Relaxed structures from a DFT study of Sb on Si's site at the perfect screw dislocation in Si (Fd-3m)

They can include metastable forms and reference structures, such as a clean host or a free molecule. Learned potentials proposed many of the starting structures, and made any amorphous part.

The defect in the dipole's cell (SbSi575, net moment 1 μB), relaxed in r2SCAN:
576
Lattice="20.3435 -18.8596 1.9249 19.8426 18.8596 -1.9245 0 0 15.3992" pbc="T T T"
Si 28.89 9.818 -0.963
Si 13.283 8.964 -0.687
Si 26.655 9.082 -0.741
Si 13.278 6.609 -0.623
Si 15.501 9.774 -0.552
Si 24.411 13.011 -0.577
Si 17.758 5.88 -0.462
Si 24.425 5.959 -0.55
Si 19.974 6.691 -0.455
Si 19.968 9.046 -0.496
Si 22.19 9.852 -0.54
Si 15.502 12.132 -0.52
Si 22.186 12.209 -0.487
Si 17.72 12.936 -0.446
Si 17.786 3.527 -0.322
Si 17.7 15.291 -0.315
Si 19.911 16.108 -0.294
Si 15.734 0.365 -0.025
Si 39.064 0.388 0.006
Si 19.851 18.459 -0.048
Si 13.571 -0.455 0.053
Si 5.597 0.44 0.081
Si 28.797 0.555 0.213
Si 24.648 -3.507 0.406
Si 13.508 -2.813 0.363
Si 5.487 2.783 0.361
Si 34.53 3.475 0.379
Si 32.311 2.655 0.493
Si 11.322 -3.702 0.645
Si 26.866 -2.695 0.568
Si 7.719 3.504 0.612
Si 11.309 -6.021 0.717
Si 7.712 5.878 0.709
Si 29.15 -6.687 0.848
Si 30.016 6.676 0.833
Si 29.148 -9.048 0.926
Si 30.023 9.034 0.914
Si 9.056 -6.684 1.04
Si 9.927 9.008 0.98
Si 9.927 6.646 1.056
Si 31.36 -5.908 1.188
Si 27.754 3.699 1.216
Si 27.762 6.017 1.156
Si 12.161 9.758 1.195
Si 25.543 9.852 1.234
Si 31.355 -3.532 1.277
Si 14.407 5.845 1.348
Si 25.544 12.216 1.298
Si 6.764 -2.665 1.378
Si 12.203 2.675 1.352
Si 16.628 6.648 1.438
Si 23.314 6.718 1.397
Si 16.622 9.005 1.389
Si 23.313 9.074 1.368
Si 18.842 9.811 1.429
Si 14.379 12.913 1.394
Si 4.545 -3.486 1.499
Si 33.584 -2.803 1.529
Si 25.545 2.871 1.493
Si 14.423 3.487 1.494
Si 21.096 5.913 1.476
Si 18.836 12.166 1.473
Si 21.054 12.972 1.462
Si 10.287 -0.552 1.605
Si 18.908 2.74 1.636
Si 21.117 3.558 1.608
Si 21.027 15.325 1.602
Si 25.411 0.532 1.671
Si 33.481 -0.458 1.798
Si 23.303 -0.382 1.907
Si 2.199 0.416 1.905
Si 12.406 0.351 1.887
Si 18.985 0.391 1.907
Si 35.704 0.361 1.903
Si 16.781 -0.43 1.958
Si 6.677 -0.341 2.028
Si 19.158 -16.12 2.176
Si 21.37 -15.306 2.201
Si 21.285 -3.536 2.221
Si 16.836 -2.783 2.192
Si 21.349 -12.952 2.334
Si 19.093 -6.699 2.344
Si 14.624 -3.59 2.294
Si 23.501 -2.723 2.267
Si 35.656 2.705 2.256
Si 4.362 3.572 2.287
Si 16.884 -12.218 2.369
Si 23.568 -12.152 2.412
Si 16.878 -9.86 2.423
Si 23.567 -9.794 2.448
Si 19.1 -9.056 2.384
Si 14.635 -5.944 2.422
Si 21.312 -5.893 2.359
Si 14.66 -13.022 2.456
Si 25.792 -6.637 2.526
Si 10.157 -2.776 2.512
Si 31.17 3.5 2.536
Si 12.416 -9.089 2.618
Si 25.787 -8.991 2.588
Si 12.419 -6.741 2.629
Si 28.055 -3.531 2.593
Si 28.036 -5.893 2.717
Si 28.978 0.62 2.695
Si 8.814 2.864 2.659
Si 31.158 5.861 2.684
Si 8.711 0.558 2.934
Si 28.892 9.828 2.894
Si 7.935 -5.867 3.033
Si 11.059 5.844 3.048
Si 32.509 -6.751 3.112
Si 28.917 2.905 3.061
Si 26.657 6.718 3.146
Si 26.66 9.076 3.138
Si 7.948 -3.499 3.154
Si 30.255 -2.781 3.226
Si 11.062 3.479 3.186
Si 13.282 6.633 3.233
Si 13.276 8.996 3.169
Si 24.43 5.945 3.32
Si 15.502 9.782 3.299
Si 22.186 9.845 3.308
Si 15.496 12.138 3.331
Si 24.408 13 3.262
Si 34.713 -3.591 3.446
Si 24.436 3.591 3.446
Si 17.751 5.872 3.385
Si 19.97 6.683 3.392
Si 19.966 9.039 3.352
Si 22.184 12.201 3.36
Si 17.714 12.943 3.406
Si 36.925 -2.783 3.549
Si 3.395 -2.718 3.481
Si 15.56 2.698 3.475
Si 17.775 3.516 3.524
Si 17.693 15.299 3.538
Si 22.23 2.779 3.556
Si 19.904 16.11 3.561
Sb 26.769 -0.349 3.703
Si 3.242 -0.378 3.82
Si 36.876 -0.43 3.779
Si 15.605 0.356 3.833
Si 22.285 0.431 3.831
Si 39.082 0.386 3.831
Si 19.832 18.46 3.827
Si 13.381 -0.462 3.934
Si 20.099 -0.4 3.86
Si 5.408 0.435 3.9
Si 32.521 0.357 3.851
Si 22.495 -16.094 4.1
Si 18.031 -15.345 4.134
Si 17.956 -3.568 4.132
Si 20.167 -2.751 4.115
Si 30.41 -0.561 4.125
Si 13.493 -2.806 4.212
Si 5.474 2.792 4.212
Si 34.52 3.488 4.243
Si 18.006 -12.989 4.274
Si 24.689 -12.934 4.34
Si 20.227 -12.184 4.268
Si 20.219 -9.827 4.312
Si 15.759 -6.725 4.334
Si 22.432 -6.672 4.31
Si 17.978 -5.923 4.263
Si 24.613 -3.521 4.267
Si 13.545 -12.236 4.428
Si 15.761 -9.081 4.364
Si 22.442 -9.028 4.359
Si 24.656 -5.879 4.413
Si 26.875 -2.871 4.444
Si 32.297 2.682 4.377
Si 26.912 -12.156 4.513
Si 13.542 -9.884 4.497
Si 26.913 -9.802 4.53
Si 11.261 -3.528 4.459
Si 7.659 3.68 4.499
Si 11.267 -5.902 4.554
Si 7.671 5.999 4.576
Si 29.153 -6.701 4.712
Si 30.017 6.65 4.678
Si 29.144 -9.057 4.778
Si 9.931 9.016 4.834
Si 30.018 9.014 4.758
Si 9.051 -6.668 4.899
Si 9.924 6.66 4.902
Si 31.403 -6.027 5.025
Si 27.798 5.883 5.022
Si 31.417 -3.707 5.096
Si 27.807 3.504 5.121
Si 12.159 9.773 5.073
Si 25.528 9.874 5.082
Si 6.773 -2.698 5.199
Si 12.213 2.645 5.23
Si 14.406 5.832 5.195
Si 23.305 6.72 5.249
Si 16.623 9.002 5.237
Si 23.307 9.075 5.218
Si 25.53 12.227 5.151
Si 4.551 -3.503 5.336
Si 14.431 3.469 5.347
Si 21.089 5.914 5.327
Si 16.627 6.643 5.288
Si 18.844 9.81 5.277
Si 18.84 12.167 5.319
Si 14.382 12.914 5.254
Si 21.06 12.976 5.309
Si 33.6 -2.811 5.378
Si 25.561 2.822 5.383
Si 21.038 15.332 5.448
Si 8.692 0.528 5.454
Si 18.899 2.74 5.482
Si 21.107 3.56 5.46
Si 33.672 -0.453 5.69
Si 6.572 -0.374 5.733
Si 18.965 0.389 5.733
Si 16.777 -0.435 5.76
Si 23.407 -0.384 5.778
Si 2.197 0.414 5.804
Si 35.835 0.363 5.765
Si 25.586 0.502 5.82
Si 12.303 0.321 5.88
Si 19.165 -16.124 6.021
Si 21.377 -15.316 6.047
Si 16.828 -2.785 6.032
Si 14.618 -3.596 6.138
Si 21.286 -3.534 6.076
Si 23.503 -2.723 6.14
Si 35.676 2.703 6.099
Si 4.359 3.57 6.143
Si 21.353 -12.961 6.182
Si 16.884 -12.212 6.223
Si 19.101 -9.052 6.237
Si 19.093 -6.696 6.198
Si 21.314 -5.891 6.213
Si 14.661 -13.014 6.319
Si 23.573 -12.161 6.263
Si 16.879 -9.855 6.276
Si 23.565 -9.806 6.298
Si 14.633 -5.95 6.263
Si 12.407 -9.091 6.441
Si 25.793 -9.031 6.435
Si 12.409 -6.733 6.431
Si 25.785 -6.671 6.378
Si 8.823 2.749 6.365
Si 31.122 3.479 6.422
Si 28.03 -3.561 6.485
Si 10.166 -2.885 6.505
Si 31.134 5.85 6.544
Si 28.018 -5.917 6.581
Si 30.359 -0.577 6.655
Si 28.889 9.815 6.738
Si 10.268 -0.58 6.783
Si 7.918 -5.863 6.891
Si 30.271 -2.887 6.94
Si 11.042 5.84 6.891
Si 26.648 6.725 6.949
Si 32.505 -6.732 7.011
Si 7.918 -3.498 7.033
Si 11.03 3.473 7.008
Si 13.283 8.964 7.014
Si 26.654 9.075 6.959
Si 28.913 2.757 7.068
Si 13.277 6.608 7.076
Si 15.501 9.774 7.148
Si 24.41 13.011 7.122
Si 17.757 5.879 7.237
Si 24.426 5.946 7.165
Si 19.974 6.689 7.246
Si 19.968 9.045 7.204
Si 22.189 9.851 7.16
Si 15.503 12.131 7.181
Si 22.186 12.209 7.212
Si 34.71 -3.592 7.303
Si 3.414 -2.72 7.323
Si 15.577 2.706 7.334
Si 24.43 3.595 7.303
Si 17.72 12.936 7.254
Si 36.92 -2.781 7.41
Si 22.224 2.773 7.4
Si 17.785 3.525 7.379
Si 17.7 15.291 7.385
Si 19.911 16.108 7.406
Si 32.395 0.323 7.556
Si 3.372 -0.377 7.678
Si 20.061 -0.404 7.695
Si 36.877 -0.432 7.679
Si 15.734 0.364 7.674
Si 22.259 0.421 7.656
Si 39.065 0.389 7.706
Si 19.852 18.459 7.652
Si 13.571 -0.456 7.751
Si 26.671 -0.386 7.752
Si 5.597 0.439 7.781
Si 22.489 -16.092 7.961
Si 18.042 -15.337 7.979
Si 17.943 -3.567 7.98
Si 20.153 -2.754 7.963
Si 28.787 0.537 7.983
Si 18.014 -12.984 8.122
Si 20.233 -12.18 8.114
Si 17.967 -5.923 8.113
Si 24.642 -3.516 8.119
Si 13.507 -2.814 8.063
Si 5.487 2.783 8.06
Si 34.525 3.472 8.08
Si 24.69 -12.935 8.2
Si 20.224 -9.825 8.16
Si 15.752 -9.083 8.215
Si 22.445 -9.024 8.207
Si 15.747 -6.726 8.186
Si 22.438 -6.668 8.161
Si 32.306 2.649 8.2
Si 13.524 -12.231 8.281
Si 13.523 -9.866 8.345
Si 24.661 -5.873 8.26
Si 11.322 -3.704 8.344
Si 26.862 -2.713 8.28
Si 7.719 3.503 8.312
Si 26.906 -12.138 8.413
Si 26.91 -9.789 8.41
Si 11.308 -6.022 8.417
Si 7.712 5.876 8.411
Si 30.012 6.67 8.535
Si 29.149 -9.056 8.636
Si 29.152 -6.697 8.569
Si 30.021 9.029 8.614
Si 9.055 -6.686 8.74
Si 9.928 9.004 8.685
Si 9.927 6.642 8.759
Si 31.363 -5.909 8.891
Si 27.743 3.686 8.932
Si 27.759 6.006 8.861
Si 12.161 9.757 8.896
Si 25.543 9.853 8.932
Si 31.36 -3.533 8.985
Si 14.406 5.844 9.047
Si 25.544 12.216 8.996
Si 6.764 -2.666 9.078
Si 12.203 2.673 9.051
Si 16.627 6.648 9.137
Si 23.312 6.721 9.1
Si 16.622 9.004 9.088
Si 23.312 9.076 9.068
Si 18.842 9.811 9.128
Si 14.38 12.913 9.094
Si 4.544 -3.486 9.198
Si 33.588 -2.803 9.231
Si 25.556 2.803 9.221
Si 14.422 3.486 9.193
Si 21.095 5.911 9.178
Si 18.836 12.166 9.173
Si 21.053 12.974 9.16
Si 10.286 -0.552 9.304
Si 18.907 2.739 9.338
Si 21.116 3.555 9.314
Si 21.027 15.326 9.302
Si 33.479 -0.458 9.502
Si 23.329 -0.383 9.624
Si 2.199 0.417 9.605
Si 12.405 0.35 9.585
Si 18.977 0.389 9.614
Si 25.49 0.446 9.559
Si 35.703 0.362 9.604
Si 16.775 -0.432 9.661
Si 6.677 -0.342 9.728
Si 19.159 -16.12 9.876
Si 21.37 -15.306 9.901
Si 21.278 -3.541 9.921
Si 16.833 -2.785 9.893
Si 21.349 -12.951 10.034
Si 19.09 -6.702 10.044
Si 14.622 -3.591 9.994
Si 23.488 -2.724 9.974
Si 35.657 2.705 9.956
Si 4.362 3.573 9.986
Si 16.882 -12.22 10.07
Si 23.568 -12.151 10.113
Si 16.876 -9.862 10.123
Si 23.567 -9.794 10.148
Si 19.098 -9.058 10.084
Si 14.633 -5.946 10.122
Si 21.308 -5.895 10.06
Si 14.658 -13.025 10.157
Si 25.791 -6.636 10.23
Si 10.156 -2.776 10.211
Si 31.153 3.484 10.24
Si 12.414 -9.091 10.318
Si 25.787 -8.99 10.289
Si 12.418 -6.743 10.329
Si 28.041 -3.507 10.313
Si 28.028 -5.875 10.423
Si 8.814 2.863 10.359
Si 31.151 5.849 10.384
Si 28.801 0.56 10.506
Si 8.712 0.557 10.634
Si 28.892 9.83 10.593
Si 7.935 -5.867 10.732
Si 11.06 5.841 10.749
Si 32.51 -6.751 10.814
Si 28.905 2.868 10.768
Si 26.655 6.724 10.843
Si 26.66 9.08 10.836
Si 7.948 -3.499 10.853
Si 30.252 -2.777 10.926
Si 11.062 3.476 10.887
Si 13.282 6.633 10.933
Si 13.277 8.995 10.869
Si 24.431 5.944 11.018
Si 15.502 9.782 10.998
Si 22.184 9.85 11.005
Si 15.497 12.138 11.031
Si 24.408 13.001 10.96
Si 34.714 -3.591 11.148
Si 24.444 3.59 11.143
Si 17.75 5.873 11.085
Si 19.968 6.684 11.091
Si 19.965 9.04 11.051
Si 22.183 12.205 11.058
Si 17.715 12.944 11.106
Si 36.925 -2.783 11.249
Si 3.395 -2.717 11.18
Si 15.559 2.698 11.175
Si 17.772 3.517 11.224
Si 17.693 15.299 11.238
Si 22.236 2.774 11.257
Si 19.904 16.111 11.261
Si 26.769 -0.341 11.413
Si 3.243 -0.378 11.52
Si 36.877 -0.43 11.478
Si 15.6 0.356 11.533
Si 22.287 0.424 11.534
Si 32.504 0.359 11.546
Si 39.083 0.387 11.531
Si 19.832 18.46 11.526
Si 13.378 -0.462 11.634
Si 20.098 -0.401 11.562
Si 5.408 0.435 11.599
Si 22.496 -16.094 11.8
Si 18.032 -15.343 11.834
Si 17.954 -3.57 11.833
Si 20.164 -2.752 11.815
Si 30.388 -0.552 11.818
Si 13.493 -2.806 11.912
Si 5.474 2.793 11.912
Si 34.522 3.49 11.941
Si 18.008 -12.987 11.974
Si 24.689 -12.934 12.04
Si 20.229 -12.18 11.968
Si 20.223 -9.823 12.012
Si 15.757 -6.727 12.034
Si 22.441 -6.66 12.009
Si 17.976 -5.924 11.963
Si 24.641 -3.489 11.957
Si 13.539 -12.241 12.128
Si 15.759 -9.084 12.064
Si 22.446 -9.019 12.058
Si 24.664 -5.852 12.109
Si 26.858 -2.664 12.086
Si 32.301 2.685 12.073
Si 26.912 -12.156 12.213
Si 13.54 -9.888 12.197
Si 26.913 -9.801 12.23
Si 11.261 -3.527 12.159
Si 7.659 3.68 12.198
Si 11.267 -5.902 12.253
Si 7.671 5.999 12.275
Si 29.148 -6.691 12.41
Si 30.018 6.656 12.375
Si 29.141 -9.05 12.478
Si 9.932 9.016 12.529
Si 30.02 9.018 12.457
Si 9.051 -6.667 12.598
Si 9.924 6.659 12.6
Si 31.4 -6.025 12.724
Si 27.799 5.898 12.719
Si 31.413 -3.705 12.795
Si 27.801 3.526 12.804
Si 12.159 9.774 12.772
Si 25.528 9.877 12.78
Si 25.53 12.23 12.85
Si 6.774 -2.697 12.898
Si 12.213 2.644 12.93
Si 14.406 5.832 12.895
Si 23.302 6.73 12.939
Si 16.623 9.003 12.937
Si 23.306 9.082 12.914
Si 4.551 -3.502 13.035
Si 14.43 3.469 13.048
Si 21.088 5.916 13.024
Si 16.627 6.644 12.988
Si 18.844 9.811 12.977
Si 18.84 12.167 13.019
Si 14.381 12.914 12.953
Si 21.06 12.977 13.009
Si 33.597 -2.811 13.077
Si 25.572 2.801 13.065
Si 21.038 15.332 13.148
Si 8.692 0.528 13.154
Si 18.899 2.741 13.18
Si 21.107 3.562 13.154
Si 25.685 0.457 13.343
Si 33.667 -0.451 13.381
Si 6.573 -0.374 13.433
Si 18.96 0.39 13.429
Si 16.774 -0.435 13.459
Si 23.461 -0.369 13.46
Si 2.197 0.415 13.504
Si 35.832 0.364 13.461
Si 12.302 0.32 13.581
Si 19.167 -16.123 13.72
Si 21.378 -15.314 13.746
Si 16.828 -2.784 13.733
Si 14.618 -3.596 13.838
Si 21.293 -3.528 13.773
Si 23.509 -2.711 13.826
Si 35.678 2.704 13.797
Si 4.359 3.571 13.842
Si 21.355 -12.958 13.881
Si 16.885 -12.211 13.922
Si 19.102 -9.05 13.936
Si 19.097 -6.693 13.897
Si 21.317 -5.885 13.911
Si 14.663 -13.012 14.017
Si 23.574 -12.157 13.962
Si 16.88 -9.854 13.975
Si 23.568 -9.8 13.996
Si 14.634 -5.949 13.962
Si 12.408 -9.088 14.14
Si 25.795 -9.02 14.131
Si 12.41 -6.732 14.13
Si 25.789 -6.658 14.07
Si 28.007 -3.504 14.129
Si 8.823 2.75 14.065
Si 31.131 3.489 14.114
Si 10.166 -2.884 14.205
Si 31.138 5.857 14.241
Si 28.012 -5.872 14.263
Si 30.376 -0.583 14.327
Si 10.268 -0.58 14.484
Si 7.918 -5.862 14.59
Si 30.257 -2.885 14.634
Si 11.042 5.841 14.59
Si 26.648 6.735 14.645
Si 32.504 -6.731 14.709
Si 7.918 -3.497 14.732
Si 28.917 2.782 14.741
Si 11.03 3.474 14.708
Si 34.708 -3.592 15.001
Si 3.415 -2.72 15.022
Si 15.578 2.706 15.033
Si 24.426 3.612 14.963
Si 36.918 -2.782 15.11
Si 22.225 2.779 15.093
Si 32.399 0.327 15.252
Si 22.269 0.424 15.323
Si 3.372 -0.376 15.378
Si 20.068 -0.4 15.382
Si 26.68 -0.375 15.368
Si 36.875 -0.432 15.376
Si 22.49 -16.092 15.661
Si 18.044 -15.337 15.678
Si 17.948 -3.564 15.68
Si 20.159 -2.75 15.659
Si 18.016 -12.983 15.82
Si 20.234 -12.179 15.813
Si 17.97 -5.92 15.811
Si 24.691 -12.933 15.899
Si 20.226 -9.823 15.859
Si 15.755 -9.08 15.914
Si 22.447 -9.02 15.906
Si 15.75 -6.724 15.885
Si 22.442 -6.663 15.858
Si 13.528 -12.226 15.98
Si 13.526 -9.863 16.044
Si 24.666 -5.866 15.955
Si 26.906 -12.135 16.111
Si 26.91 -9.785 16.105
